Relaxed point defects in GeSnP4N8 (Pc)

Each is one defect in a periodic cell, named by the atoms that it adds and removes. Nearby atoms may have rearranged, and its site needn't be the most stable one. Unless it was free, the lattice is the bulk crystal's, which may come from another functional.

Si in place of one P atom (Ge8N64P31SiSn8, charge +1), loosely relaxed in r2SCAN+rVV10:
112
Lattice="9.4606 -7.6374 0.049 -9.4606 -7.6374 -0.049 -0.0496 -7.6374 -9.5889" pbc="T T T"
N -3.94 -15.821 -9.249
N 0.785 -15.835 -9.241
N 5.503 -15.826 -9.22
N 0.747 -8.19 -9.227
Sn 1.073 -20.273 -8.769
Sn -3.654 -12.644 -8.773
Sn 1.151 -12.538 -8.832
Sn 5.761 -12.617 -8.72
P -1.301 -18.306 -8.352
P -1.302 -10.663 -8.359
P 3.431 -18.302 -8.337
P 3.402 -10.671 -8.277
N 0.274 -18.165 -7.99
P -3.69 -16.727 -7.968
P 1.048 -16.725 -7.956
N -4.454 -10.529 -8.033
N 0.269 -10.528 -7.988
N 4.987 -10.519 -7.953
P 5.781 -16.724 -7.941
P 1.036 -9.083 -7.946
N -6.518 -12.11 -7.789
N -1.803 -19.739 -7.737
N -2.088 -17.036 -7.654
N -1.796 -12.102 -7.739
N -2.088 -9.393 -7.673
N 2.647 -17.035 -7.632
N 2.929 -12.11 -7.635
N 2.628 -9.389 -7.59
N -4.238 -15.912 -6.662
N -4.447 -13.249 -6.706
N 0.292 -13.235 -6.65
N 0.28 -5.594 -6.664
N 0.49 -15.909 -6.648
N 5.221 -15.912 -6.628
N 5.013 -13.233 -6.579
N 0.47 -8.271 -6.644
N -6.841 -14.404 -6.516
N -2.094 -14.396 -6.479
P -6.04 -12.945 -6.474
N 2.638 -14.422 -6.418
N 7.36 -14.399 -6.414
P -1.291 -12.93 -6.424
P 8.15 -12.933 -6.374
P 3.424 -12.953 -6.345
P -3.669 -14.502 -6.027
P 1.053 -14.499 -5.993
P 5.793 -14.509 -5.96
P 1.044 -6.866 -6.005
Ge -1.328 -16.283 -5.929
Ge 3.402 -16.301 -5.905
Ge -1.35 -8.666 -5.907
Ge 3.388 -8.634 -5.869
N -6.399 -12.121 -5.169
N -1.659 -12.109 -5.106
N 7.792 -12.109 -5.053
N 3.041 -12.144 -5.027
N -3.926 -14.704 -4.479
N -3.925 -7.103 -4.457
N 0.78 -7.082 -4.457
N 0.801 -14.707 -4.437
Sn -8.356 -10.285 -3.993
Sn 1.095 -10.29 -3.981
Sn -3.707 -10.273 -3.882
Sn 5.822 -10.282 -3.94
P -6.034 -12.256 -3.623
P -1.285 -12.235 -3.564
P -1.276 -4.614 -3.564
P 3.452 -12.255 -3.496
P -3.666 -13.812 -3.192
N -4.456 -12.386 -3.24
N 0.287 -12.376 -3.193
N 5.028 -12.403 -3.157
P -3.654 -6.202 -3.177
P 1.071 -6.195 -3.176
N 0.298 -4.751 -3.206
P 1.049 -13.816 -3.144
N -6.535 -10.849 -3.014
N -2.077 -13.496 -2.864
N -1.767 -10.79 -2.944
N 2.966 -10.811 -2.908
N 7.694 -10.816 -2.893
N -2.055 -5.891 -2.871
N 2.669 -5.911 -2.886
N 2.653 -13.516 -2.801
N 0.324 -9.684 -1.852
N -4.207 -7.023 -1.874
N 0.521 -7.004 -1.858
N 0.312 -2.018 -1.861
N 0.469 -14.62 -1.845
N -4.356 -9.708 -1.829
N 5.04 -9.68 -1.829
N 5.241 -7 -1.838
N 2.662 -8.512 -1.653
N -6.827 -8.443 -1.671
Si -6.038 -10.007 -1.616
P -1.263 -9.975 -1.619
P 3.451 -9.974 -1.598
N -2.038 -8.495 -1.643
N 7.382 -8.516 -1.631
P -1.279 -2.339 -1.63
P -8.391 -8.375 -1.241
P -3.626 -8.43 -1.211
P 1.09 -8.413 -1.203
P 5.81 -8.406 -1.181
Ge -6.036 -6.676 -1.175
Ge -1.34 -14.245 -1.114
Ge -1.295 -6.624 -1.133
Ge 3.407 -6.611 -1.123
N -1.633 -10.802 -0.304
N 3.078 -10.792 -0.281
N -1.63 -3.172 -0.313
N 2.975 -3.22 -0.181

Si in place of one P atom (Ge8N64P31SiSn8, atomic moments summing to 0.8 μB), loosely relaxed in r2SCAN+rVV10:
112
Lattice="9.4606 -7.6374 0.049 -9.4606 -7.6374 -0.049 -0.0496 -7.6374 -9.5889" pbc="T T T"
N -3.938 -15.823 -9.262
N 0.793 -15.837 -9.25
N 5.511 -15.83 -9.227
N 0.762 -8.18 -9.234
Sn 1.166 -12.532 -8.855
Sn 1.083 -20.264 -8.784
Sn -3.642 -12.634 -8.797
Sn 5.774 -12.609 -8.728
P -1.292 -18.299 -8.356
P -1.292 -10.657 -8.358
P 3.439 -18.296 -8.334
P 3.41 -10.667 -8.285
N 0.28 -18.157 -7.989
P -3.681 -16.722 -7.979
P 1.056 -16.72 -7.959
N -4.449 -10.52 -8.025
N 0.279 -10.517 -7.993
N 4.995 -10.515 -7.956
P 1.048 -9.075 -7.954
P 5.788 -16.718 -7.941
N -6.511 -12.104 -7.788
N -1.796 -19.729 -7.734
N -2.081 -17.028 -7.669
N -1.787 -12.093 -7.74
N -2.08 -9.386 -7.674
N 2.653 -17.029 -7.636
N 2.938 -12.102 -7.642
N 2.639 -9.381 -7.6
N -4.229 -15.905 -6.673
N 0.498 -15.898 -6.657
N -4.438 -13.242 -6.71
N 0.301 -13.225 -6.655
N 0.481 -8.262 -6.653
N 0.289 -5.585 -6.666
N 5.228 -15.899 -6.635
N 5.022 -13.224 -6.589
N -6.832 -14.399 -6.52
N -2.085 -14.388 -6.484
P -6.028 -12.942 -6.477
N 2.647 -14.409 -6.417
N 7.369 -14.389 -6.418
P -1.282 -12.924 -6.429
P 3.432 -12.943 -6.352
P 8.16 -12.925 -6.375
P -3.659 -14.496 -6.036
P 1.06 -14.49 -6
P 5.8 -14.5 -5.967
P 1.054 -6.858 -6.012
Ge -1.324 -16.28 -5.925
Ge 3.407 -16.294 -5.892
Ge -1.338 -8.658 -5.908
Ge 3.395 -8.635 -5.873
N -6.388 -12.123 -5.17
N -1.647 -12.103 -5.11
N 7.806 -12.105 -5.05
N 3.063 -12.125 -5.035
N -3.915 -14.708 -4.488
N -3.917 -7.095 -4.466
N 0.787 -7.078 -4.465
N 0.8 -14.708 -4.447
Sn -8.348 -10.289 -4.008
Sn 1.108 -10.298 -3.984
Sn -3.695 -10.273 -3.899
Sn 5.833 -10.295 -3.949
P -6.024 -12.26 -3.624
P -1.275 -12.238 -3.569
P -1.267 -4.618 -3.56
P 3.46 -12.261 -3.5
P -3.655 -13.819 -3.2
P 1.059 -13.821 -3.154
N -4.447 -12.396 -3.242
N 0.297 -12.379 -3.197
N 5.035 -12.407 -3.153
P -3.646 -6.205 -3.178
P 1.079 -6.2 -3.177
N 0.304 -4.76 -3.198
N -6.528 -10.855 -3.022
N -2.067 -13.502 -2.874
N -1.756 -10.797 -2.948
N 2.972 -10.819 -2.905
N 7.702 -10.82 -2.89
N -2.049 -5.893 -2.874
N 2.677 -5.918 -2.891
N 2.659 -13.523 -2.819
N 0.478 -14.626 -1.854
N 0.333 -9.692 -1.856
N -4.198 -7.029 -1.88
N 0.529 -7.015 -1.866
N 0.321 -2.026 -1.856
N -4.344 -9.714 -1.84
N 5.05 -9.687 -1.832
N 5.251 -7.009 -1.847
N 2.672 -8.518 -1.657
N -6.818 -8.449 -1.679
Si -6.026 -10.009 -1.629
P -1.256 -9.98 -1.624
P 3.461 -9.979 -1.599
N -2.025 -8.501 -1.643
N 7.391 -8.52 -1.635
P -1.268 -2.341 -1.63
P -8.377 -8.38 -1.248
P -3.615 -8.435 -1.222
P 1.099 -8.42 -1.209
P 5.819 -8.413 -1.187
Ge -6.034 -6.673 -1.161
Ge -1.332 -14.246 -1.119
Ge -1.289 -6.627 -1.121
Ge 3.418 -6.614 -1.124
N -1.616 -10.815 -0.309
N 3.093 -10.795 -0.281
N -1.624 -3.168 -0.311
N 2.996 -3.22 -0.191

Si in place of one P atom (Ge16N128P63SiSn16, charge -1), relaxed in r2SCAN+rVV10:
224
Lattice="0 -15.2747 0 9.411 -7.6374 -9.5399 9.5102 -7.6374 9.6379" pbc="T T T"
N 9.731 -18.143 -7.932
P 10.512 -16.71 -7.903
N 9.732 -10.516 -7.933
P 10.51 -9.083 -7.908
N 7.665 -19.713 -7.674
N 7.662 -12.083 -7.676
N 9.746 -20.853 -6.608
N 9.954 -15.883 -6.605
N 9.745 -13.208 -6.59
N 9.947 -8.258 -6.613
N 12.088 -22.035 -6.426
P 8.159 -20.55 -6.366
N 7.366 -14.374 -6.408
N 12.092 -14.374 -6.386
P 8.154 -12.912 -6.362
N 7.363 -6.736 -6.421
P 10.516 -22.128 -5.965
Ge 8.131 -16.272 -5.852
P 10.518 -14.48 -5.944
Ge 8.122 -8.636 -5.863
Ge 12.857 -23.912 -5.839
Ge 12.864 -16.275 -5.822
N 12.529 -19.773 -5.059
N 7.805 -19.735 -5.04
N 7.793 -12.09 -5.041
N 12.533 -12.094 -5.013
N 10.251 -22.356 -4.42
N 5.534 -14.719 -4.417
N 10.25 -14.708 -4.4
N 5.537 -7.071 -4.426
Sn 5.838 -17.931 -3.946
Sn 10.575 -17.931 -3.919
Sn 5.817 -10.293 -3.946
Sn 10.559 -10.296 -3.923
P 8.192 -19.894 -3.5
P 12.896 -19.901 -3.512
P 3.453 -12.261 -3.498
P 8.179 -12.252 -3.502
P 12.911 -12.264 -3.47
N 5.03 -4.757 -3.162
P 10.534 -21.481 -3.126
P 15.262 -21.462 -3.098
N 9.759 -20.045 -3.141
N 14.472 -20.041 -3.133
P 5.803 -13.834 -3.128
P 10.523 -13.824 -3.108
P 15.267 -13.84 -3.078
N 5.026 -12.399 -3.146
N 9.751 -12.384 -3.147
N 14.484 -12.404 -3.109
P 5.809 -6.191 -3.135
N 7.703 -18.459 -2.878
N 12.396 -18.497 -2.914
N 2.962 -10.822 -2.892
N 7.683 -10.82 -2.88
N 12.422 -10.826 -2.853
N 2.965 -3.184 -2.906
N 7.403 -21.166 -2.818
N 12.131 -21.2 -2.831
N 7.396 -13.526 -2.82
N 12.116 -13.527 -2.795
N 14.503 -24.969 -1.771
N 9.979 -22.302 -1.822
N 14.711 -22.293 -1.796
N 5.047 -17.336 -1.823
N 9.782 -17.307 -1.795
N 5.249 -14.66 -1.828
N 14.722 -14.664 -1.782
N 9.941 -14.628 -1.806
N 5.042 -9.687 -1.822
N 9.771 -9.698 -1.8
N 5.252 -7.014 -1.834
N 14.574 -17.358 -1.747
N 12.118 -23.807 -1.599
N 16.849 -23.803 -1.577
P 3.458 -17.632 -1.593
P 8.199 -17.62 -1.569
N 2.666 -16.169 -1.641
N 7.389 -16.165 -1.623
N 12.1 -16.09 -1.578
P 3.453 -9.98 -1.589
P 8.182 -9.99 -1.568
N 2.658 -8.52 -1.647
N 7.391 -8.527 -1.619
P 12.914 -25.266 -1.542
Si 12.894 -17.643 -1.524
N 16.89 -16.147 -1.541
P 10.545 -23.701 -1.157
P 5.817 -16.065 -1.178
P 5.817 -8.418 -1.177
P 15.274 -23.694 -1.133
Ge 12.878 -21.901 -1.071
P 15.294 -16.076 -1.131
P 10.548 -16.022 -1.149
Ge 3.424 -14.279 -1.073
Ge 8.134 -14.261 -1.057
Ge 3.424 -6.628 -1.088
Ge 8.162 -6.63 -1.06
Ge 17.605 -21.9 -1.018
Ge 12.874 -14.297 -1.035
Ge 17.621 -14.275 -1.009
N 3.094 -10.797 -0.269
N 3.101 -3.179 -0.272
N 17.288 -26.079 -0.195
N 17.298 -18.453 -0.201
N 7.839 -18.444 -0.248
N 7.826 -10.806 -0.244
N 12.555 -10.804 -0.217
N 12.458 -18.498 -0.138
N 0.83 -15.836 0.343
N 0.833 -8.19 0.345
N 10.286 -23.469 0.387
N 15.02 -23.463 0.415
N 5.558 -15.836 0.369
N 10.267 -15.805 0.405
N 15.032 -15.817 0.421
N 5.559 -8.191 0.37
Sn 10.682 -20.156 0.767
Sn 1.115 -12.606 0.81
Sn 5.861 -12.607 0.833
Sn 1.116 -4.978 0.827
Sn 15.279 -20.226 0.913
Sn 10.592 -12.612 0.861
Sn 15.312 -12.618 0.886
Sn 5.864 -4.977 0.855
P 17.668 -25.917 1.345
P 8.222 -18.286 1.293
P 17.669 -18.288 1.339
P 3.48 -10.648 1.27
P 8.212 -10.644 1.296
P 12.941 -10.641 1.322
P 3.482 -3.018 1.268
P 12.92 -18.291 1.351
N 5.055 -18.153 1.629
N 5.051 -10.506 1.633
N 14.512 -25.776 1.683
P 15.289 -24.342 1.708
N 9.791 -18.136 1.654
N 14.504 -18.141 1.689
P 5.835 -16.719 1.659
P 10.559 -16.695 1.686
P 15.286 -16.708 1.706
N 9.782 -10.503 1.659
P 5.83 -9.072 1.663
P 10.557 -9.067 1.683
N 7.722 -19.715 1.914
N 2.695 -17.021 1.947
N 2.991 -12.094 1.862
N 7.717 -12.079 1.912
N 12.447 -12.075 1.942
N 2.986 -4.449 1.89
N 12.154 -24.641 1.998
N 16.885 -24.643 2.024
N 12.442 -19.72 2.001
N 7.43 -17.013 1.971
N 12.151 -17 2.034
N 16.884 -17.016 2.022
N 2.693 -9.38 1.96
N 7.424 -9.373 1.978
N 5.069 -13.232 2.938
N 14.734 -23.518 3.01
N 9.805 -20.844 2.997
N 14.529 -20.844 3.049
N 5.279 -15.899 2.959
N 10 -15.88 2.992
N 14.735 -15.885 3.011
N 9.801 -13.206 2.989
N 14.528 -13.209 3.019
N 5.274 -8.245 2.96
N 10.004 -8.243 2.982
N 5.067 -5.573 2.973
N 12.152 -22.023 3.224
P 8.225 -20.551 3.221
N 7.418 -14.376 3.168
N 12.143 -14.369 3.202
P 3.48 -12.94 3.167
P 8.212 -12.912 3.224
N 7.415 -6.734 3.17
P 3.478 -5.278 3.205
P 12.937 -20.561 3.287
P 12.94 -12.91 3.251
P 10.566 -22.111 3.639
P 5.844 -14.489 3.605
P 10.567 -14.475 3.641
P 5.844 -6.843 3.617
P 15.304 -22.121 3.674
Ge 8.177 -16.269 3.732
P 15.3 -14.481 3.663
Ge 8.177 -8.632 3.738
Ge 12.904 -23.909 3.762
Ge 12.905 -16.262 3.767
N 7.858 -19.735 4.549
N 7.864 -12.096 4.544
N 12.576 -19.739 4.606
N 12.587 -12.091 4.574
N 10.316 -22.356 5.19
N 5.586 -14.713 5.152
N 10.309 -14.701 5.189
N 5.583 -7.075 5.163
Sn 5.875 -17.946 5.643
Sn 10.613 -17.944 5.661
Sn 5.815 -10.271 5.716
Sn 10.604 -10.292 5.664
P 8.238 -19.901 6.088
P 12.969 -12.255 6.113
P 8.231 -12.243 6.085
P 10.586 -21.475 6.481
N 9.811 -20.037 6.456
P 10.583 -13.822 6.481
N 9.805 -12.389 6.456
N 7.744 -18.465 6.711
N 7.752 -10.806 6.702
N 7.453 -21.173 6.767
N 12.18 -21.173 6.814
N 7.444 -13.518 6.767
N 12.181 -13.526 6.795
N 10.036 -22.299 7.781
N 9.822 -17.326 7.791
N 10.028 -14.648 7.78
N 9.839 -9.702 7.789
P 8.233 -17.626 8.02
P 8.245 -9.986 8.021
P 10.6 -23.701 8.434
P 10.593 -16.054 8.434
